Relaxed structures from a DFT study of Al(CH3CH(CH2)CH3)3F adsorbed on Al/Rh-terminated RhAl(110)

They can include metastable forms and reference structures, such as a clean host or a free molecule. Learned potentials proposed many of the starting structures, and made any amorphous part.

A slab (Al57C12FH27Rh56), relaxed in rev-vdW-DF2 with the first 56 atoms held:
153
Lattice="14.6469 0 0 -4.8823 12.0831 0 0 0 27.5" pbc="T T F"
Al 3.662 0 6
Al 10.985 0 6
Rh 1.221 0.863 6
Rh 8.544 0.863 6
Al 6.103 1.726 6
Al 13.426 1.726 6
Rh 3.662 2.589 6
Rh 10.985 2.589 6
Al 1.221 3.452 6
Al 8.544 3.452 6
Rh -1.221 4.315 6
Rh 6.103 4.315 6
Al 3.662 5.178 6
Al 10.985 5.178 6
Rh 1.221 6.042 6
Rh 8.544 6.042 6
Al -1.221 6.905 6
Al 6.103 6.905 6
Rh 3.662 7.768 6
Rh 10.985 7.768 6
Al 1.221 8.631 6
Al 8.544 8.631 6
Rh -1.221 9.494 6
Rh 6.103 9.494 6
Al -3.662 10.357 6
Al 3.662 10.357 6
Rh 1.221 11.22 6
Rh 8.544 11.22 6
Al 0 0 8.114
Al 7.323 0 8.114
Rh 4.882 0.863 8.114
Rh 12.206 0.863 8.114
Al 2.441 1.726 8.114
Al 9.765 1.726 8.114
Rh 0 2.589 8.114
Rh 7.323 2.589 8.114
Al 4.882 3.452 8.114
Al 12.206 3.452 8.114
Rh 2.441 4.315 8.114
Rh 9.765 4.315 8.114
Al 0 5.178 8.114
Al 7.323 5.178 8.114
Rh -2.441 6.042 8.114
Rh 4.882 6.042 8.114
Al 2.441 6.905 8.114
Al 9.765 6.905 8.114
Rh 0 7.768 8.114
Rh 7.323 7.768 8.114
Al -2.441 8.631 8.114
Al 4.882 8.631 8.114
Rh 2.441 9.494 8.114
Rh 9.765 9.494 8.114
Al 0 10.357 8.114
Al 7.323 10.357 8.114
Rh -2.441 11.22 8.114
Rh 4.882 11.22 8.114
Al 10.993 0.004 10.226
Rh 1.226 0.852 10.183
Rh 8.533 0.864 10.208
Al 13.425 1.727 10.234
Rh 3.671 2.578 10.183
Rh 10.986 2.591 10.177
Al 1.214 3.456 10.232
Al 8.547 3.456 10.236
Rh -1.224 4.315 10.179
Rh 6.104 4.314 10.181
Al 3.66 5.18 10.233
Al 10.988 5.181 10.236
Rh 1.215 6.044 10.176
Rh 8.545 6.044 10.178
Al -1.226 6.899 10.236
Al 6.107 6.905 10.236
Rh 3.663 7.769 10.181
Rh 10.984 7.769 10.178
Al 1.221 8.626 10.238
Al 8.545 8.631 10.236
Rh -1.229 9.499 10.184
Rh 6.109 9.49 10.172
Al -3.667 10.354 10.246
Al 3.662 10.357 10.242
Rh 1.225 11.232 10.215
Rh 8.545 11.219 10.177
Al -1.221 12.08 10.246
Al 6.104 1.724 10.265
Rh 12.213 0.869 12.241
Rh -0.006 2.586 12.235
Rh 2.435 4.32 12.231
Rh 9.776 4.329 12.238
Rh 4.881 6.046 12.244
Rh 12.205 6.036 12.248
Rh -0.014 7.75 12.241
Rh 7.33 7.772 12.246
Rh 9.755 9.486 12.245
Rh 4.918 11.216 12.215
Rh 4.841 0.865 12.306
Rh 7.325 2.623 12.254
Rh 2.45 9.469 12.261
Al 0.004 10.315 12.332
Rh -2.453 11.215 12.275
Al 14.623 0.001 12.401
Al 9.798 1.741 12.373
Al 2.414 1.756 12.355
Al 4.865 3.476 12.386
Al 12.211 3.455 12.437
Al -0.012 5.167 12.431
Al 7.327 5.21 12.399
Al 2.434 6.883 12.391
Al 9.77 6.905 12.428
Al -2.453 8.604 12.409
Al 4.909 8.624 12.383
Al 7.334 10.361 12.424
Al 7.347 0 12.531
H 4.833 0.271 14.18
F 7.491 0.049 14.359
H 2.501 9.361 14.427
H -2.439 11.516 14.396
H 7.466 2.633 14.752
H 2.205 2 14.927
H 5.038 1.868 15.092
C 4.823 0.793 15.21
H 9.52 1.106 15.325
H 3.038 7.053 15.254
H 1.292 7.414 15.413
H 8.267 4.057 15.457
H 4.737 8.87 15.501
H -1.476 10.486 15.507
C -2.113 11.381 15.468
C 2.571 9.178 15.557
C 7.645 3.182 15.708
H 4.259 10.571 15.716
C 2.298 7.69 15.772
C 3.496 0.556 15.939
C 2.564 1.767 15.946
H 10.324 2.599 15.867
H 0.515 9.695 15.935
Al 1.644 12.034 15.93
C 3.996 9.534 15.977
H -3.031 11.189 16.043
H 6.668 3.545 16.065
C 9.675 1.77 16.193
C 1.515 10.063 16.235
H 3.08 2.667 16.316
H 1.674 1.593 16.571
C 8.341 2.285 16.739
H 2.35 7.449 16.847
H 3.759 0.36 17.003
H 10.221 1.191 16.954
H 4.105 9.421 17.069
C 7.445 1.137 17.244
H 1.573 9.872 17.326
H 8.581 2.944 17.599
H 8.031 0.51 17.942
H 6.632 1.57 17.863

A slab (Al57C12FH27Rh56), relaxed in rev-vdW-DF2 with the first 56 atoms held:
153
Lattice="14.6469 0 0 -4.8823 12.0831 0 0 0 27.5" pbc="T T F"
Al 3.662 0 6
Al 10.985 0 6
Rh 1.221 0.863 6
Rh 8.544 0.863 6
Al 6.103 1.726 6
Al 13.426 1.726 6
Rh 3.662 2.589 6
Rh 10.985 2.589 6
Al 1.221 3.452 6
Al 8.544 3.452 6
Rh -1.221 4.315 6
Rh 6.103 4.315 6
Al 3.662 5.178 6
Al 10.985 5.178 6
Rh 1.221 6.042 6
Rh 8.544 6.042 6
Al -1.221 6.905 6
Al 6.103 6.905 6
Rh 3.662 7.768 6
Rh 10.985 7.768 6
Al 1.221 8.631 6
Al 8.544 8.631 6
Rh -1.221 9.494 6
Rh 6.103 9.494 6
Al -3.662 10.357 6
Al 3.662 10.357 6
Rh 1.221 11.22 6
Rh 8.544 11.22 6
Al 0 0 8.114
Al 7.323 0 8.114
Rh 4.882 0.863 8.114
Rh 12.206 0.863 8.114
Al 2.441 1.726 8.114
Al 9.765 1.726 8.114
Rh 0 2.589 8.114
Rh 7.323 2.589 8.114
Al 4.882 3.452 8.114
Al 12.206 3.452 8.114
Rh 2.441 4.315 8.114
Rh 9.765 4.315 8.114
Al 0 5.178 8.114
Al 7.323 5.178 8.114
Rh -2.441 6.042 8.114
Rh 4.882 6.042 8.114
Al 2.441 6.905 8.114
Al 9.765 6.905 8.114
Rh 0 7.768 8.114
Rh 7.323 7.768 8.114
Al -2.441 8.631 8.114
Al 4.882 8.631 8.114
Rh 2.441 9.494 8.114
Rh 9.765 9.494 8.114
Al 0 10.357 8.114
Al 7.323 10.357 8.114
Rh -2.441 11.22 8.114
Rh 4.882 11.22 8.114
Al 3.658 -0.001 10.238
Al 10.992 0.006 10.23
Rh 1.22 0.862 10.18
Rh 8.543 0.865 10.174
Al 6.104 1.726 10.235
Al 13.427 1.728 10.238
Rh 3.659 2.59 10.183
Rh 10.985 2.594 10.181
Al 1.215 3.446 10.241
Al 8.548 3.451 10.236
Rh -1.22 4.315 10.181
Rh 6.095 4.326 10.182
Al 3.657 5.175 10.245
Al 10.987 5.179 10.239
Rh 1.22 6.035 10.18
Rh 8.547 6.039 10.174
Al -1.226 6.901 10.236
Al 6.104 6.911 10.246
Rh 3.673 7.766 10.211
Rh 10.986 7.767 10.179
Al 1.219 8.63 10.238
Al 8.552 8.636 10.231
Rh -1.22 9.49 10.179
Rh 6.097 9.491 10.204
Al -3.661 10.356 10.237
Al 3.663 10.355 10.247
Rh 1.222 11.218 10.184
Rh 8.547 11.221 10.178
Rh 4.881 0.86 12.245
Rh 12.211 0.875 12.241
Rh -0.006 2.582 12.247
Rh 7.327 2.591 12.239
Rh 9.769 4.318 12.246
Rh 12.204 6.039 12.245
Rh -0.016 7.757 12.239
Rh 7.36 7.764 12.22
Rh 9.776 9.5 12.244
Rh -2.446 11.214 12.243
Rh 4.892 11.255 12.224
Rh 2.429 4.298 12.252
Rh 4.885 6.026 12.286
Al 2.417 6.899 12.342
Rh 2.424 9.499 12.266
Al 7.324 0.018 12.391
Al 14.643 0 12.434
Al 2.43 1.706 12.417
Al 9.773 1.743 12.426
Al 4.895 3.429 12.378
Al 12.207 3.455 12.433
Al -0.017 5.166 12.424
Al 7.346 5.164 12.374
Al 9.782 6.908 12.419
Al -2.448 8.626 12.425
Al -0.024 10.361 12.389
Al 7.35 10.379 12.395
Al 4.898 8.66 12.546
H 4.412 6.152 14.157
F 5.053 8.715 14.373
H 2.335 9.371 14.392
H 6.21 6.164 14.735
H 5.375 3.797 14.91
H 2.916 4.325 14.903
C 5.158 5.957 15.013
H 0.124 8.586 15.236
H 0.202 10.374 15.271
C 2.141 9.374 15.525
H 6.269 10.499 15.545
C 4.972 4.57 15.608
H 2.163 7.218 15.655
C 0.626 9.45 15.705
H 2.359 11.543 15.675
C 3.497 4.249 15.845
H 3.892 10.653 15.838
Al 4.685 7.742 15.907
C 2.721 8.071 16.095
H 7.871 9.99 16.123
C 2.818 10.625 16.078
H 3.367 3.226 16.231
C 6.929 10.48 16.426
H 3.048 4.95 16.566
H 6.856 4.655 16.715
H 7.165 11.524 16.688
H 0.374 9.443 16.779
C 5.793 4.433 16.896
H 6.994 7.784 16.986
H 2.47 8.042 17.175
H 2.715 10.656 17.176
H 5.721 3.41 17.295
C 6.031 8.254 17.272
C 6.298 9.735 17.607
H 5.431 5.128 17.671
H 5.334 10.227 17.842
H 5.73 7.728 18.201
H 8.174 9.402 18.658
C 7.194 9.87 18.845
H 7.368 10.925 19.107
H 6.745 9.37 19.716

A slab (Al57C12FH27Rh56), relaxed in rev-vdW-DF2 with the first 56 atoms held:
153
Lattice="14.6469 0 0 -4.8823 12.0831 0 0 0 27.5" pbc="T T F"
Al 3.662 0 6
Al 10.985 0 6
Rh 1.221 0.863 6
Rh 8.544 0.863 6
Al 6.103 1.726 6
Al 13.426 1.726 6
Rh 3.662 2.589 6
Rh 10.985 2.589 6
Al 1.221 3.452 6
Al 8.544 3.452 6
Rh -1.221 4.315 6
Rh 6.103 4.315 6
Al 3.662 5.178 6
Al 10.985 5.178 6
Rh 1.221 6.042 6
Rh 8.544 6.042 6
Al -1.221 6.905 6
Al 6.103 6.905 6
Rh 3.662 7.768 6
Rh 10.985 7.768 6
Al 1.221 8.631 6
Al 8.544 8.631 6
Rh -1.221 9.494 6
Rh 6.103 9.494 6
Al -3.662 10.357 6
Al 3.662 10.357 6
Rh 1.221 11.22 6
Rh 8.544 11.22 6
Al 0 0 8.114
Al 7.323 0 8.114
Rh 4.882 0.863 8.114
Rh 12.206 0.863 8.114
Al 2.441 1.726 8.114
Al 9.765 1.726 8.114
Rh 0 2.589 8.114
Rh 7.323 2.589 8.114
Al 4.882 3.452 8.114
Al 12.206 3.452 8.114
Rh 2.441 4.315 8.114
Rh 9.765 4.315 8.114
Al 0 5.178 8.114
Al 7.323 5.178 8.114
Rh -2.441 6.042 8.114
Rh 4.882 6.042 8.114
Al 2.441 6.905 8.114
Al 9.765 6.905 8.114
Rh 0 7.768 8.114
Rh 7.323 7.768 8.114
Al -2.441 8.631 8.114
Al 4.882 8.631 8.114
Rh 2.441 9.494 8.114
Rh 9.765 9.494 8.114
Al 0 10.357 8.114
Al 7.323 10.357 8.114
Rh -2.441 11.22 8.114
Rh 4.882 11.22 8.114
Rh 1.226 0.85 10.184
Rh 8.538 0.869 10.184
Al 13.423 1.726 10.231
Rh 3.675 2.586 10.212
Rh 10.987 2.588 10.176
Al 1.217 3.454 10.234
Al 8.549 3.455 10.235
Rh -1.222 4.314 10.178
Rh 6.104 4.302 10.213
Al 3.664 5.178 10.24
Al 10.992 5.179 10.232
Rh 1.221 6.04 10.18
Rh 8.547 6.043 10.173
Al -1.221 6.9 10.235
Al 6.108 6.912 10.23
Rh 3.661 7.771 10.175
Rh 10.984 7.765 10.177
Al 1.222 8.629 10.236
Al 8.541 8.631 10.233
Rh -1.227 9.498 10.186
Rh 6.103 9.497 10.18
Al -3.668 10.349 10.241
Al 3.664 10.357 10.237
Rh 1.214 11.232 10.189
Rh 8.544 11.219 10.177
Al -1.225 12.081 10.24
Al 6.104 12.08 10.236
Al 6.102 1.73 10.273
Rh 12.21 0.863 12.241
Rh -0.01 2.579 12.237
Rh 2.43 4.318 12.241
Rh 9.788 4.326 12.229
Rh -2.439 6.036 12.246
Rh 4.889 6.076 12.224
Rh 0 7.757 12.241
Rh 7.329 7.78 12.243
Rh 2.451 9.491 12.242
Rh 9.749 9.482 12.238
Rh 4.882 11.222 12.244
Rh 4.866 0.819 12.29
Al 2.404 1.734 12.345
Rh 7.373 2.584 12.276
Rh -2.446 11.196 12.269
Al 9.802 1.715 12.379
Al 12.216 3.45 12.427
Al -0.017 5.171 12.411
Al 7.347 5.218 12.361
Al 2.436 6.919 12.388
Al 9.766 6.906 12.425
Al -2.447 8.594 12.388
Al 4.894 8.646 12.427
Al 0.024 10.313 12.375
Al 7.319 10.36 12.432
Al 2.452 12.067 12.405
Al 9.738 12.08 12.385
Al 4.901 3.474 12.532
H 4.518 0.834 14.305
H -2.385 10.912 14.308
H 7.701 2.763 14.39
F 5.028 3.575 14.36
H 2.946 1.664 14.783
H 2.514 4.257 14.781
H 10.096 2.789 15.14
C 3.84 1.141 15.189
H 4.483 5.823 15.22
H 0.082 10.638 15.247
H 8.742 4.863 15.313
C -2.67 11.268 15.344
H -3.543 11.93 15.252
H 9.355 1.179 15.397
C 7.936 2.841 15.514
H 6.988 4.819 15.631
H 1.345 5.35 15.559
C 9.326 2.236 15.707
C 2.068 4.543 15.761
C 7.948 4.328 15.86
H 3.331 7.001 15.89
H -2.968 10.36 15.894
H 6.952 0.994 16.016
Al 4.966 2.634 15.953
C -1.471 11.985 15.962
H 1.506 3.668 16.129
C 3.973 6.141 16.146
C -0.312 11.019 16.206
C 6.852 2.067 16.267
C 3.149 4.996 16.747
H 0.522 11.507 16.73
H 9.603 2.276 16.774
H 4.743 6.493 16.85
H -0.633 10.15 16.8
H 8.138 4.457 16.939
H 3.058 0.266 16.952
C 4.032 3.832 17.244
H 7.078 2.138 17.351
H 2.613 5.419 17.621
H 3.406 3.166 17.873
H 4.794 4.239 17.936

A slab (Al57C12FH27Rh56), relaxed in rev-vdW-DF2 with the first 56 atoms held:
153
Lattice="14.6469 0 0 -4.8823 12.0831 0 0 0 27.5" pbc="T T F"
Al 3.662 0 6
Al 10.985 0 6
Rh 1.221 0.863 6
Rh 8.544 0.863 6
Al 6.103 1.726 6
Al 13.426 1.726 6
Rh 3.662 2.589 6
Rh 10.985 2.589 6
Al 1.221 3.452 6
Al 8.544 3.452 6
Rh -1.221 4.315 6
Rh 6.103 4.315 6
Al 3.662 5.178 6
Al 10.985 5.178 6
Rh 1.221 6.042 6
Rh 8.544 6.042 6
Al -1.221 6.905 6
Al 6.103 6.905 6
Rh 3.662 7.768 6
Rh 10.985 7.768 6
Al 1.221 8.631 6
Al 8.544 8.631 6
Rh -1.221 9.494 6
Rh 6.103 9.494 6
Al -3.662 10.357 6
Al 3.662 10.357 6
Rh 1.221 11.22 6
Rh 8.544 11.22 6
Al 0 0 8.114
Al 7.323 0 8.114
Rh 4.882 0.863 8.114
Rh 12.206 0.863 8.114
Al 2.441 1.726 8.114
Al 9.765 1.726 8.114
Rh 0 2.589 8.114
Rh 7.323 2.589 8.114
Al 4.882 3.452 8.114
Al 12.206 3.452 8.114
Rh 2.441 4.315 8.114
Rh 9.765 4.315 8.114
Al 0 5.178 8.114
Al 7.323 5.178 8.114
Rh -2.441 6.042 8.114
Rh 4.882 6.042 8.114
Al 2.441 6.905 8.114
Al 9.765 6.905 8.114
Rh 0 7.768 8.114
Rh 7.323 7.768 8.114
Al -2.441 8.631 8.114
Al 4.882 8.631 8.114
Rh 2.441 9.494 8.114
Rh 9.765 9.494 8.114
Al 0 10.357 8.114
Al 7.323 10.357 8.114
Rh -2.441 11.22 8.114
Rh 4.882 11.22 8.114
Al 10.983 0.002 10.238
Rh 1.235 0.859 10.205
Rh 8.544 0.863 10.179
Al 6.106 1.73 10.241
Al 13.42 1.727 10.228
Rh 3.666 2.569 10.208
Rh 10.982 2.589 10.182
Al 1.224 3.452 10.236
Al 8.548 3.454 10.237
Rh -1.226 4.32 10.176
Rh 6.107 4.316 10.176
Al 3.665 5.182 10.228
Al 10.984 5.176 10.238
Rh 1.217 6.047 10.175
Rh 8.543 6.041 10.18
Al -1.221 6.901 10.235
Al 6.103 6.905 10.237
Rh 3.666 7.766 10.179
Rh 10.978 7.776 10.187
Al 1.227 8.626 10.233
Al 8.538 8.627 10.244
Rh -1.227 9.5 10.18
Rh 6.102 9.496 10.181
Al -3.664 10.358 10.242
Al 3.664 10.354 10.235
Rh 1.214 11.231 10.18
Rh 8.549 11.209 10.187
Al 3.657 0.004 10.262
Rh 12.198 0.863 12.241
Rh -0.024 2.599 12.218
Rh 7.338 2.597 12.237
Rh 2.445 4.342 12.218
Rh 9.766 4.314 12.248
Rh 4.886 6.049 12.244
Rh 12.203 6.038 12.243
Rh 0.004 7.761 12.24
Rh 7.313 7.763 12.244
Rh 2.447 9.494 12.235
Rh 4.882 11.219 12.247
Rh 4.898 0.853 12.291
Rh 9.761 9.488 12.271
Al 0.023 10.322 12.347
Rh -2.449 11.196 12.278
Al 14.621 0.027 12.357
Al 9.772 1.727 12.429
Al 4.887 3.478 12.36
Al 12.197 3.452 12.427
Al -0.004 5.182 12.409
Al 7.323 5.181 12.424
Al 2.447 6.914 12.424
Al 9.758 6.881 12.398
Al -2.42 8.598 12.379
Al 4.879 8.629 12.43
Al 7.302 10.361 12.4
Al 2.466 12.074 12.384
Al 2.419 1.766 12.597
H 4.697 0.272 14.123
H 9.954 9.676 14.294
H -2.593 11.168 14.335
F 2.406 1.811 14.437
H 5.312 1.885 14.841
H 7.06 0.005 14.936
C 5.049 0.836 15.071
H 0.573 10.174 15.283
H 3.484 3.873 15.433
C 9.937 9.697 15.423
C -2.638 11.196 15.488
H -4.702 11.842 15.524
C 6.238 0.1 15.685
H 8.886 9.575 15.728
Al 3.173 0.862 15.835
H 10.515 8.82 15.756
H -2.045 10.314 15.799
C -4.093 11.003 15.923
C 0.99 10.763 16.118
C 3.265 4.269 16.437
H 7.12 1.913 16.526
H 2.183 4.482 16.473
H 3.8 5.227 16.537
H 1.875 10.222 16.488
C 6.814 0.907 16.852
H 0.239 10.78 16.925
H 7.694 0.403 17.278
H 4.739 3.072 17.432
C 2.879 1.965 17.457
H 1.796 2.186 17.546
C 3.66 3.292 17.549
C -4.196 11.037 17.457
H 6.067 1.022 17.654
H 9.411 10.891 17.785
H -3.585 10.233 17.899
H -3.839 11.993 17.863
H 3.119 1.343 18.342
C 3.474 3.953 18.92
H 4.058 4.883 19.004
H 2.413 4.204 19.083
H 3.786 3.278 19.732

A slab (Al57C12FH27Rh56), relaxed in rev-vdW-DF2 with the first 56 atoms held:
153
Lattice="14.6469 0 0 -4.8823 12.0831 0 0 0 27.5" pbc="T T F"
Al 3.662 0 6
Al 10.985 0 6
Rh 1.221 0.863 6
Rh 8.544 0.863 6
Al 6.103 1.726 6
Al 13.426 1.726 6
Rh 3.662 2.589 6
Rh 10.985 2.589 6
Al 1.221 3.452 6
Al 8.544 3.452 6
Rh -1.221 4.315 6
Rh 6.103 4.315 6
Al 3.662 5.178 6
Al 10.985 5.178 6
Rh 1.221 6.042 6
Rh 8.544 6.042 6
Al -1.221 6.905 6
Al 6.103 6.905 6
Rh 3.662 7.768 6
Rh 10.985 7.768 6
Al 1.221 8.631 6
Al 8.544 8.631 6
Rh -1.221 9.494 6
Rh 6.103 9.494 6
Al -3.662 10.357 6
Al 3.662 10.357 6
Rh 1.221 11.22 6
Rh 8.544 11.22 6
Al 0 0 8.114
Al 7.323 0 8.114
Rh 4.882 0.863 8.114
Rh 12.206 0.863 8.114
Al 2.441 1.726 8.114
Al 9.765 1.726 8.114
Rh 0 2.589 8.114
Rh 7.323 2.589 8.114
Al 4.882 3.452 8.114
Al 12.206 3.452 8.114
Rh 2.441 4.315 8.114
Rh 9.765 4.315 8.114
Al 0 5.178 8.114
Al 7.323 5.178 8.114
Rh -2.441 6.042 8.114
Rh 4.882 6.042 8.114
Al 2.441 6.905 8.114
Al 9.765 6.905 8.114
Rh 0 7.768 8.114
Rh 7.323 7.768 8.114
Al -2.441 8.631 8.114
Al 4.882 8.631 8.114
Rh 2.441 9.494 8.114
Rh 9.765 9.494 8.114
Al 0 10.357 8.114
Al 7.323 10.357 8.114
Rh -2.441 11.22 8.114
Rh 4.882 11.22 8.114
Al 10.988 0 10.235
Rh 1.221 0.861 10.184
Rh 8.547 0.864 10.178
Al 6.108 1.733 10.229
Al 13.422 1.725 10.238
Rh 3.66 2.591 10.174
Rh 10.984 2.588 10.18
Al 1.222 3.451 10.235
Al 8.544 3.454 10.237
Rh -1.224 4.316 10.183
Rh 6.102 4.32 10.181
Al 3.666 5.176 10.236
Al 10.979 5.172 10.241
Rh 8.544 6.042 10.181
Rh 1.214 6.052 10.181
Al -1.225 6.901 10.243
Al 6.106 6.904 10.238
Rh 3.663 7.768 10.177
Rh 10.984 7.761 10.181
Al 1.223 8.638 10.25
Al 8.539 8.627 10.236
Rh -1.209 9.492 10.21
Rh 6.104 9.494 10.178
Al -3.663 10.356 10.238
Al 3.667 10.362 10.234
Rh 1.216 11.214 10.205
Rh 8.544 11.216 10.179
Al -1.22 12.081 10.247
Rh 4.892 0.894 12.224
Rh 12.201 0.858 12.244
Rh -0.002 2.586 12.244
Rh 7.328 2.602 12.242
Rh 2.446 4.315 12.239
Rh 9.757 4.308 12.246
Rh 4.886 6.044 12.245
Rh 7.323 7.765 12.246
Rh 2.473 9.489 12.237
Rh 9.75 9.484 12.239
Rh 4.897 11.229 12.24
Rh 12.193 6.024 12.252
Rh 0 7.747 12.285
Al -2.466 8.627 12.34
Rh -2.461 11.226 12.264
Al 7.345 0.028 12.382
Al 14.623 0.005 12.392
Al 2.442 1.743 12.394
Al 9.762 1.729 12.433
Al 12.194 3.431 12.415
Al 4.891 3.467 12.426
Al 0.015 5.151 12.373
Al 7.324 5.181 12.435
Al 2.462 6.884 12.375
Al 9.747 6.893 12.423
Al 4.905 8.629 12.403
Al 7.32 10.354 12.424
Al 0.008 10.385 12.552
H -0.498 7.848 14.139
F 0.122 10.411 14.385
H -2.562 11.098 14.425
H -2.071 6.061 14.805
H 1.285 7.78 14.753
H 0.369 5.46 14.881
H 2.631 9.728 14.872
C 0.223 7.623 15.012
H 9.853 10.316 15.21
H 0.197 0.015 15.322
H 1.626 12.063 15.43
C -0.032 6.235 15.58
H -2.77 8.892 15.564
C -2.768 11.052 15.552
H 4.166 10.139 15.661
C -4.282 11.149 15.721
H 2.378 1.124 15.805
C -1.521 5.953 15.766
H 3.89 0.195 15.945
Al -0.251 9.409 15.899
C 3.155 9.743 15.853
H 8.104 0.399 16.095
H -1.694 4.928 16.129
C -2.218 9.712 16.067
C 2.813 0.179 16.171
H 3.255 8.699 16.193
C 2.244 12.038 16.343
H -1.974 6.658 16.482
H 1.817 6.246 16.747
H 10.1 11.101 16.791
C 0.744 6.043 16.889
C 2.4 10.608 16.868
H 6.64 0.604 17.088
H -2.5 9.625 17.137
H 2.698 0.161 17.268
H 0.636 5.011 17.255
C 1.048 9.996 17.292
H 0.372 6.723 17.673
H 3.047 10.667 17.767
H 1.248 9.098 17.909
H 0.534 10.702 17.971
